Relaxed surfaces of SiC2Ge (P3m1)

Miller indices refer to the conventional cell with roughly a = 3.1 Å, c = 5.2 Å. A slab's termination, or an adsorbate's site, needn't be the most stable one. Unless it was free, the lattice is the bulk crystal's, which may come from another functional.

A (10-10) slab (12 C, 6 Ge and 6 Si atoms), relaxed in r2SCAN with the first 8 atoms held:
24
Lattice="3.1474 0 0 0 5.1811 0 0 0 28.4373" pbc="T T F"
Si 1.574 0.029 12.401
C 1.574 1.916 12.401
Ge 0 2.612 13.31
C 0 4.608 13.31
Si 0 0.029 15.127
C 0 1.916 15.127
Ge 1.574 2.612 16.036
C 1.574 4.608 16.036
C 1.574 1.836 6.992
Si 1.574 0.128 7.239
Ge 0 2.554 7.748
C 0 4.537 7.855
Si 0 0.039 9.712
C 0 1.917 9.655
Ge 1.574 2.597 10.565
C 1.574 4.599 10.587
Si 1.574 0.015 17.853
C 1.574 1.907 17.87
C 0 4.607 18.734
Ge 0 2.626 18.762
C 0 1.847 20.649
Si 0 5.149 20.614
Ge 1.574 2.699 21.323
C 1.574 4.51 21.296

A (11-20) slab (14 C, 7 Ge and 7 Si atoms), relaxed in r2SCAN:
28
Lattice="5.1811 0 0 0 5.4515 0 0 0 23.3423" pbc="T T F"
C 1.842 3.627 6.928
C 4.515 1.866 7.075
Ge 2.689 1.964 7.079
Si 0.124 3.46 7.215
Si 0.014 0.903 8.503
C 1.896 0.893 8.48
Ge 2.608 4.547 8.453
C 4.589 4.563 8.535
Ge 2.626 1.819 10.09
C 4.619 1.807 10.11
Si 0.039 3.624 10.114
C 1.928 3.641 10.08
Si 0.033 0.906 11.671
C 1.923 0.903 11.671
Ge 2.619 4.535 11.671
C 4.615 4.542 11.671
C 4.619 1.807 13.232
Si 0.039 3.624 13.228
Ge 2.626 1.819 13.252
C 1.928 3.641 13.262
Si 0.014 0.903 14.839
C 4.589 4.563 14.807
C 1.896 0.893 14.862
Ge 2.608 4.547 14.889
Si 0.124 3.46 16.128
C 4.515 1.866 16.267
Ge 2.689 1.964 16.263
C 1.842 3.627 16.414

A (0001) slab (6 C, 3 Ge and 3 Si atoms), relaxed in r2SCAN with the first 4 atoms held:
12
Lattice="3.1474 0 0 -1.5737 2.7257 0 0 0 27.448" pbc="T T F"
C 1.574 0.909 12.131
Si 0 1.817 12.733
C 0 1.817 14.621
Ge 1.574 0.909 15.317
C 1.574 0.909 7.131
Si 0 1.817 7.478
C 0 1.817 9.461
Ge 1.574 0.909 10.113
C 1.574 0.909 17.328
Si 0 1.817 17.92
C 0 1.817 19.829
Ge 1.574 0.909 20.518

A (10-11) slab (24 C, 12 Ge and 12 Si atoms), relaxed in r2SCAN with the first 20 atoms held:
48
Lattice="6.0622 0 0 -1.6341 6.079 0 0 0 28.3737" pbc="T T F"
Ge 4.21 2.761 11.775
Ge 3.393 5.801 11.775
Si 1.184 1.948 12.18
Si 0.367 4.987 12.18
C 0.67 0.18 12.704
C -0.147 3.22 12.704
C 2.798 2.382 13.059
C 1.981 5.421 13.059
Ge 3.393 0.912 14.187
Ge 2.576 3.951 14.187
Si 0.367 0.099 14.592
Si -0.45 3.138 14.592
C 5.098 1.37 15.116
C 4.281 4.41 15.116
C 1.981 0.532 15.471
C 1.164 3.572 15.471
Ge 1.759 2.102 16.599
Ge 0.942 5.142 16.599
Si 4.795 1.289 17.004
Si 3.978 4.329 17.004
Ge 1.488 0.186 6.734
Si 3.537 2.619 7.727
Si 2.747 5.6 7.743
C 3.064 0.808 7.898
C 2.268 3.905 7.896
C 0.042 0.011 8.12
C 5.137 2.999 8.279
Ge -0.181 1.589 9.294
Ge -1.018 4.593 9.314
Si 2.808 0.755 9.821
Si 1.973 3.805 9.763
C 1.482 2.03 10.288
C 0.651 5.072 10.295
C 4.453 1.181 10.635
C 3.608 4.242 10.644
C 2.671 5.601 17.453
C 3.44 2.565 17.581
C -0.445 4.778 17.801
C 0.306 1.701 17.991
Ge -0.001 3.346 19.033
Ge 1.005 0.177 19.058
Si 2.353 5.444 19.286
Si 2.978 2.552 19.56
C 2.78 0.649 19.946
C 1.616 3.846 19.929
C 4.373 3.745 20.02
C 4.081 5.081 20.015
Ge 1.069 5.161 21.479
